Relaxed surfaces of Ga2Si2O7 (P21/c)

Miller indices refer to the conventional cell with roughly a = 4.8 Å, b = 9.5 Å, c = 5.6 Å, beta = 102.4°. A slab's termination, or an adsorbate's site, needn't be the most stable one. Unless it was free, the lattice is the bulk crystal's, which may come from another functional.

A (100) slab (8 Ga, 28 O and 8 Si atoms), relaxed in r2SCAN with the first 20 atoms held:
44
Lattice="5.5248 0 0 0 9.4137 0 0 0 22.316" pbc="T T F"
O 1.61 1.969 9.319
O 4.372 2.738 9.319
Si 1.681 5.662 9.546
Si 4.443 8.459 9.546
O 0.529 4.787 10.227
O 3.292 9.333 10.227
Ga 3.218 1.716 10.457
Ga 0.455 2.991 10.457
O 2.365 6.607 10.715
O 5.128 7.514 10.715
O 4.913 1.9 11.601
O 2.15 2.807 11.601
Ga 4.06 6.423 11.859
Ga 1.298 7.698 11.859
O 1.224 0.08 12.089
O 3.986 4.626 12.089
Si 0.072 0.955 12.77
Si 2.835 3.752 12.77
O 0.143 6.676 12.997
O 2.906 7.445 12.997
O 0.22 2.102 7.108
O 2.983 2.605 7.108
O 2.186 0.234 7.255
O 4.949 4.473 7.255
Si 1.704 1.731 7.664
Si 4.466 2.976 7.664
Ga 4.417 5.817 8.272
Ga 1.655 8.303 8.272
O 0.882 6.593 8.418
O 3.645 7.528 8.418
O 2.94 4.934 8.921
O 0.178 9.187 8.921
O 4.337 0.227 13.395
O 1.575 4.48 13.395
O 0.871 1.886 13.898
O 3.633 2.821 13.898
Ga 2.86 1.111 14.044
Ga 0.098 3.596 14.044
Si 0.049 6.438 14.652
Si 2.811 7.683 14.652
O 5.092 4.941 15.061
O 2.329 9.18 15.061
O 1.533 6.809 15.208
O 4.295 7.312 15.208

A (100) slab with H added as an adsorbate (8 Ga, 1 H, 28 O and 8 Si atoms), relaxed in r2SCAN with the first 26 atoms held:
45
Lattice="5.5248 0 0 0 9.4137 0 0 0 22.316" pbc="T T F"
O 0.22 2.102 5.858
O 2.983 2.605 5.858
O 2.186 0.234 6.005
O 4.949 4.473 6.005
Si 1.704 1.731 6.414
Si 4.466 2.976 6.414
Ga 4.417 5.817 7.022
Ga 1.655 8.303 7.022
O 0.882 6.593 7.168
O 3.645 7.528 7.168
O 2.94 4.934 7.671
O 0.178 9.187 7.671
O 1.61 1.969 8.069
O 4.372 2.738 8.069
Si 1.681 5.662 8.296
Si 4.443 8.459 8.296
O 0.529 4.787 8.977
O 3.292 9.333 8.977
Ga 3.218 1.716 9.207
Ga 0.455 2.991 9.207
O 2.365 6.607 9.465
O 5.128 7.514 9.465
O 4.913 1.9 10.351
O 2.15 2.807 10.351
Ga 4.06 6.423 10.609
Ga 1.298 7.698 10.609
O 3.988 4.646 11.135
O 1.194 0.071 11.224
Si 5.383 0.964 11.609
Si 2.662 3.792 11.57
O 5.5 6.862 11.869
O 2.744 7.296 11.87
O 1.358 4.553 12.026
O 4.085 0.192 12.094
Ga 2.517 1.115 12.496
Ga 5.322 3.715 12.649
O 0.581 1.937 12.744
O 3.372 2.812 12.699
Si 5.443 6.472 13.481
Si 2.715 7.593 13.472
O 5.031 4.981 13.894
O 2.318 9.21 13.925
O 1.372 6.922 14.11
O 4.174 7.353 14.102
H 1.484 9.236 14.413

A (100) slab with H added as an adsorbate (8 Ga, 1 H, 28 O and 8 Si atoms), relaxed in r2SCAN with the first 26 atoms held:
45
Lattice="5.5248 0 0 0 9.4137 0 0 0 22.316" pbc="T T F"
O 0.22 2.102 5.858
O 2.983 2.605 5.858
O 2.186 0.234 6.005
O 4.949 4.473 6.005
Si 1.704 1.731 6.414
Si 4.466 2.976 6.414
Ga 4.417 5.817 7.022
Ga 1.655 8.303 7.022
O 0.882 6.593 7.168
O 3.645 7.528 7.168
O 2.94 4.934 7.671
O 0.178 9.187 7.671
O 1.61 1.969 8.069
O 4.372 2.738 8.069
Si 1.681 5.662 8.296
Si 4.443 8.459 8.296
O 0.529 4.787 8.977
O 3.292 9.333 8.977
Ga 3.218 1.716 9.207
Ga 0.455 2.991 9.207
O 2.365 6.607 9.465
O 5.128 7.514 9.465
O 4.913 1.9 10.351
O 2.15 2.807 10.351
Ga 4.06 6.423 10.609
Ga 1.298 7.698 10.609
O 1.175 0.057 11.18
O 3.993 4.644 11.191
Si 5.379 0.941 11.601
Si 2.661 3.758 11.589
O 0.017 6.86 11.886
O 2.78 7.276 11.862
O 4.068 0.191 12.095
O 1.379 4.542 12.087
Ga 5.31 3.683 12.64
Ga 2.48 1.077 12.661
O 0.582 1.931 12.718
O 3.355 2.786 12.733
Si 2.844 7.795 13.409
Si 5.429 6.45 13.457
O 5.078 4.97 13.932
O 2.167 9.147 13.874
O 1.531 6.715 14.109
O 4.248 7.382 14.107
H 1.853 5.827 14.348
